Relaxed surfaces of InZnGaO4 (R3m)

Miller indices refer to the conventional cell with roughly a = 3.3 Å, c = 26.1 Å. A slab's termination, or an adsorbate's site, needn't be the most stable one. Unless it was free, the lattice is the bulk crystal's, which may come from another functional.

A (10-11) slab (4 Ga, 4 In, 16 O and 4 Zn atoms), relaxed in r2SCAN with the first 14 atoms held:
28
Lattice="3.3106 0 0 -1.6553 8.6409 0 0 0 24.5519" pbc="T T F"
O 1.655 7.77 10.019
Zn 1.655 5.812 10.237
O 1.655 3.31 10.516
In 1.655 0.29 10.852
O 0 5.356 11.25
Ga 0 3.401 11.467
O 0 1.461 11.683
O 0 8.087 12.869
Zn 0 6.129 13.087
O 0 3.627 13.365
In 0 0.607 13.701
O 1.655 5.673 14.099
Ga 1.655 3.718 14.317
O 1.655 1.778 14.532
O 0 7.427 7.18
Zn 0 5.516 7.595
O 0 3.192 7.706
In 1.655 8.471 7.975
O 1.655 5.134 8.44
Ga 1.655 3.056 8.524
O 1.655 1.089 8.759
O 1.655 8.497 15.94
Zn 1.655 6.477 16.041
O 1.655 3.778 16.174
In 1.655 1.177 16.592
Ga 0 4.006 17.028
O 0 5.829 16.981
O 0 2.202 17.564

A (11-20) slab (7 Ga, 7 In, 28 O and 7 Zn atoms), relaxed in r2SCAN:
49
Lattice="5.7341 0 0 1.9114 8.5879 0 0 0 24.2717" pbc="T T F"
O 1.959 1.099 7.07
O 1.896 4.751 7.097
O 5.592 2.657 7.218
O 6.027 7.638 7.173
In 5.736 0.351 7.324
Ga 1.699 2.936 7.336
Zn 6.071 5.778 7.433
O 4.821 4.99 8.709
Zn 2.89 5.499 8.719
O 2.891 7.506 8.729
In 4.784 8.55 8.742
Ga 4.724 3.006 8.822
O 2.838 3.016 8.884
O 4.692 1.052 9.046
O 1.924 4.991 10.435
O 1.859 1.015 10.466
Ga 1.876 2.976 10.499
O 5.709 3.099 10.482
Zn 5.717 5.487 10.497
O 5.695 7.451 10.474
In 1.899 8.461 10.502
O 4.772 1.026 12.136
O 2.832 3.001 12.136
Ga 4.755 2.963 12.136
O 4.739 4.945 12.136
Zn 2.838 5.488 12.136
O 2.866 7.456 12.136
In 4.766 8.556 12.136
O 1.859 1.015 13.805
Ga 1.876 2.976 13.773
O 5.709 3.099 13.79
O 1.924 4.991 13.837
Zn 5.717 5.487 13.774
O 5.695 7.451 13.798
In 1.899 8.461 13.77
O 4.692 1.052 15.226
O 2.838 3.016 15.387
Ga 4.724 3.006 15.45
O 2.891 7.506 15.542
In 4.784 8.55 15.53
O 4.821 4.99 15.563
Zn 2.89 5.499 15.552
Zn 6.071 5.778 16.838
In 5.736 0.351 16.948
Ga 1.699 2.936 16.936
O 5.592 2.657 17.054
O 6.027 7.638 17.098
O 1.959 1.099 17.202
O 1.896 4.751 17.175

A (10-14) slab (4 Ga, 4 In, 16 O and 4 Zn atoms), relaxed in r2SCAN with the first 11 atoms held:
28
Lattice="3.3106 0 0 0 9.4002 0 0 0 24.8943" pbc="T T F"
O 1.655 3.917 10.813
O 0 6.09 10.892
O 0 9.183 11.607
Ga 0 4.292 11.692
In 1.655 1.141 12.049
Zn 0 7.383 12.409
O 0 2.509 12.486
O 0 5.083 13.432
O 1.655 7.256 13.511
O 1.655 0.948 14.227
Ga 1.655 5.458 14.312
Zn 0 4.924 7.603
O 1.655 5.451 8.003
O 0 3.089 8.352
O 1.655 8.072 8.968
Ga 1.655 2.956 9.205
In 0 9.185 9.496
O 1.655 1.222 9.791
Zn 1.655 6.324 9.821
In 0 2.305 14.828
O 1.655 3.669 15.008
Zn 1.655 8.59 15.135
O 1.655 6.08 16.049
O 0 8.292 16.173
Ga 0 6.609 16.845
O 0 2.567 16.976
In 1.655 3.862 17.264
O 0 5.173 17.97

A (10-17) slab (5 Ga, 5 In, 20 O and 5 Zn atoms), relaxed in r2SCAN with the first 14 atoms held:
35
Lattice="3.3106 0 0 -1.6553 10.886 0 0 0 26.8965" pbc="T T F"
Ga 0 4.713 11.742
Zn 0 7.885 11.694
O 0 0.315 12.745
In 1.655 1.74 12.846
O 1.655 8.027 12.795
O 0 3.174 12.941
O 0 5.899 13.241
Ga 1.655 6.475 14.004
Zn 1.655 9.647 13.955
O 1.655 2.077 15.007
In 0 3.502 15.108
O 0 9.789 15.056
O 1.655 4.935 15.203
O 1.655 7.661 15.502
Zn 0 4.678 7.656
O 1.655 5.503 7.719
O 0 3.001 8.696
Zn 1.655 6.14 9.54
Ga 1.655 2.791 9.581
O 0 9.385 10.409
O 0 6.31 10.47
O 1.655 1.257 10.558
In 1.655 10.599 10.725
O 1.655 4.218 10.838
Ga 0 8.138 16.241
Zn 1.655 0.584 16.36
O 0 3.834 17.223
O 0 0.513 17.4
O 0 6.618 17.393
In 1.655 5.137 17.555
O 0 9.227 17.742
Ga 1.655 9.888 18.408
In 0 7.314 19.493
O 1.655 5.989 19.57
O 1.655 8.752 19.836
